Relaxed structures: Fm-3m Ag(110) on Fm-3m CaO(100)

6 cells of Ag(110) on 6 of CaO(100), with [1-1-1] along [011]; the film is strained by +1.7% and −4.1% in the plane and +1.5% along its normal. The learned potential PET-MAD placed the film on the substrate, for up to three pairs of terminations. DFT then relaxed up to 6 Å on each side of the interface, with the rest of the substrate held and the rest of the film rigid, and the same atoms of each slab alone.

The interface (Ag48Ca48O48), relaxed in r2SCAN+rVV10:
144
Lattice="6.7783 0 0 0 10.1675 0 0 0 43.2" pbc="T T F"
Ca 1.696 1.692 6.852
Ca 5.085 1.692 6.852
O -0.001 3.386 6.883
O 3.389 3.386 6.883
Ca 1.696 5.081 6.852
Ca 5.085 5.081 6.852
O -0.001 6.775 6.883
O 3.389 6.775 6.883
Ca 1.696 8.47 6.852
Ca 5.085 8.47 6.852
O -0.001 10.165 6.883
O 3.389 10.165 6.883
O 1.694 1.694 9.228
O 5.083 1.694 9.228
Ca 0.001 3.388 9.218
Ca 3.39 3.388 9.218
O 1.694 5.084 9.228
O 5.083 5.084 9.228
Ca 0.001 6.777 9.218
Ca 3.39 6.777 9.218
O 1.694 8.473 9.228
O 5.083 8.473 9.228
Ca 0.001 10.166 9.218
Ca 3.39 10.166 9.218
O 0 0 11.61
O 3.389 0 11.61
Ca 1.695 1.695 11.61
Ca 5.084 1.695 11.61
O 0 3.389 11.61
O 3.389 3.389 11.61
Ca 1.695 5.084 11.61
Ca 5.084 5.084 11.61
O 0 6.778 11.61
O 3.389 6.778 11.61
Ca 1.695 8.473 11.61
Ca 5.084 8.473 11.61
Ca 0 0 14.007
Ca 3.389 0 14.007
O 1.695 1.695 14.007
O 5.084 1.695 14.007
Ca 0 3.389 14.007
Ca 3.389 3.389 14.007
O 1.695 5.084 14.007
O 5.084 5.084 14.007
Ca 0 6.778 14.007
Ca 3.389 6.778 14.007
O 1.695 8.473 14.007
O 5.084 8.473 14.007
O 0 0 16.403
O 3.389 0 16.403
Ca 1.695 1.695 16.403
Ca 5.084 1.695 16.403
O 0 3.389 16.403
O 3.389 3.389 16.403
Ca 1.695 5.084 16.403
Ca 5.084 5.084 16.403
O 0 6.778 16.403
O 3.389 6.778 16.403
Ca 1.695 8.473 16.403
Ca 5.084 8.473 16.403
Ca 0 0 18.799
Ca 3.389 0 18.799
O 1.695 1.695 18.799
O 5.084 1.695 18.799
Ca 0 3.389 18.799
Ca 3.389 3.389 18.799
O 1.695 5.084 18.799
O 5.084 5.084 18.799
Ca 0 6.778 18.799
Ca 3.389 6.778 18.799
O 1.695 8.473 18.799
O 5.084 8.473 18.799
O 3.383 0.002 21.205
Ca 1.693 1.701 21.187
Ca 5.091 1.697 21.183
O 0.009 3.386 21.191
O 3.386 3.391 21.17
Ca 1.685 5.086 21.18
Ca 5.1 5.081 21.184
O 3.409 6.78 21.196
O 6.766 6.793 21.198
Ca 1.708 8.47 21.195
Ca 5.076 8.479 21.197
O 0.01 10.162 21.199
Ca 6.777 0.002 23.545
O 5.096 1.695 23.459
Ca 3.395 3.405 23.494
O 1.684 5.093 23.466
O 5.085 5.063 23.534
O 1.71 8.454 23.521
Ca 3.378 0.034 23.61
O 1.718 1.721 23.586
Ca -0.001 3.39 23.634
Ca 3.402 6.736 23.57
Ca 0.024 6.794 23.569
O 5.074 8.499 23.595
Ag 4.732 8.882 26.045
Ag 2.264 2.241 26.118
Ag 4.633 4.027 26.215
Ag 2.256 7.47 26.232
Ag 0.062 0.571 26.435
Ag 0.107 5.653 26.356
Ag 4.553 1.471 27.536
Ag 0.079 3.128 27.623
Ag 2.369 4.794 27.578
Ag 4.561 6.532 27.593
Ag 2.414 9.898 27.564
Ag 0.075 8.205 27.678
Ag 4.605 9.086 29.049
Ag 2.341 2.279 29.059
Ag 4.607 3.98 29.097
Ag 0.085 5.67 29.143
Ag 2.347 7.359 29.107
Ag 0.088 0.593 29.168
Ag 4.593 1.447 30.54
Ag 2.354 4.819 30.547
Ag 4.603 6.531 30.548
Ag 2.36 9.903 30.542
Ag 0.092 3.131 30.554
Ag 0.082 8.22 30.566
Ag 0.089 0.592 31.999
Ag 2.348 2.286 31.999
Ag 4.607 3.981 31.999
Ag 0.089 5.676 31.999
Ag 2.348 7.37 31.999
Ag 4.607 9.065 31.999
Ag 4.612 1.446 33.449
Ag 0.093 3.141 33.449
Ag 2.353 4.836 33.449
Ag 4.612 6.53 33.449
Ag 0.093 8.225 33.449
Ag 2.353 9.919 33.449
Ag 0.089 0.594 34.956
Ag 2.348 2.289 34.956
Ag 4.608 3.984 34.956
Ag 0.089 5.678 34.956
Ag 2.348 7.373 34.956
Ag 4.608 9.067 34.956
Ag 4.607 1.442 36.314
Ag 0.088 3.137 36.314
Ag 2.347 4.832 36.314
Ag 4.607 6.526 36.314
Ag 0.088 8.221 36.314
Ag 2.347 9.915 36.314

The strained slab of Fm-3m Ag(110) alone (Ag48), relaxed in r2SCAN+rVV10:
48
Lattice="6.7783 0 0 0 10.1675 0 0 0 24" pbc="T T F"
Ag 0.094 0.594 6.948
Ag 2.353 2.292 6.949
Ag 4.61 3.99 6.949
Ag 4.612 9.067 6.949
Ag 0.091 5.683 6.951
Ag 2.35 7.376 6.951
Ag 4.613 1.442 8.307
Ag 0.093 3.136 8.306
Ag 2.35 4.832 8.312
Ag 4.61 6.527 8.313
Ag 0.093 8.221 8.314
Ag 2.354 9.916 8.309
Ag 0.093 0.593 9.822
Ag 2.352 2.286 9.822
Ag 4.612 3.979 9.823
Ag 0.091 5.676 9.824
Ag 2.351 7.372 9.826
Ag 4.611 9.065 9.823
Ag 4.611 1.437 11.268
Ag 0.092 3.131 11.268
Ag 2.351 4.826 11.268
Ag 4.61 6.52 11.27
Ag 0.09 8.215 11.271
Ag 2.35 9.91 11.269
Ag 0.091 0.589 12.738
Ag 2.35 2.284 12.738
Ag 4.61 3.978 12.738
Ag 0.091 5.673 12.738
Ag 2.35 7.368 12.738
Ag 4.61 9.062 12.738
Ag 4.614 1.444 14.187
Ag 0.096 3.139 14.187
Ag 2.355 4.833 14.187
Ag 4.614 6.528 14.187
Ag 0.096 8.222 14.187
Ag 2.355 9.917 14.187
Ag 0.091 0.592 15.694
Ag 2.351 2.287 15.694
Ag 4.61 3.981 15.694
Ag 0.091 5.676 15.694
Ag 2.351 7.37 15.694
Ag 4.61 9.065 15.694
Ag 4.609 1.44 17.052
Ag 0.09 3.135 17.052
Ag 2.35 4.829 17.052
Ag 4.609 6.524 17.052
Ag 0.09 8.218 17.052
Ag 2.35 9.913 17.052
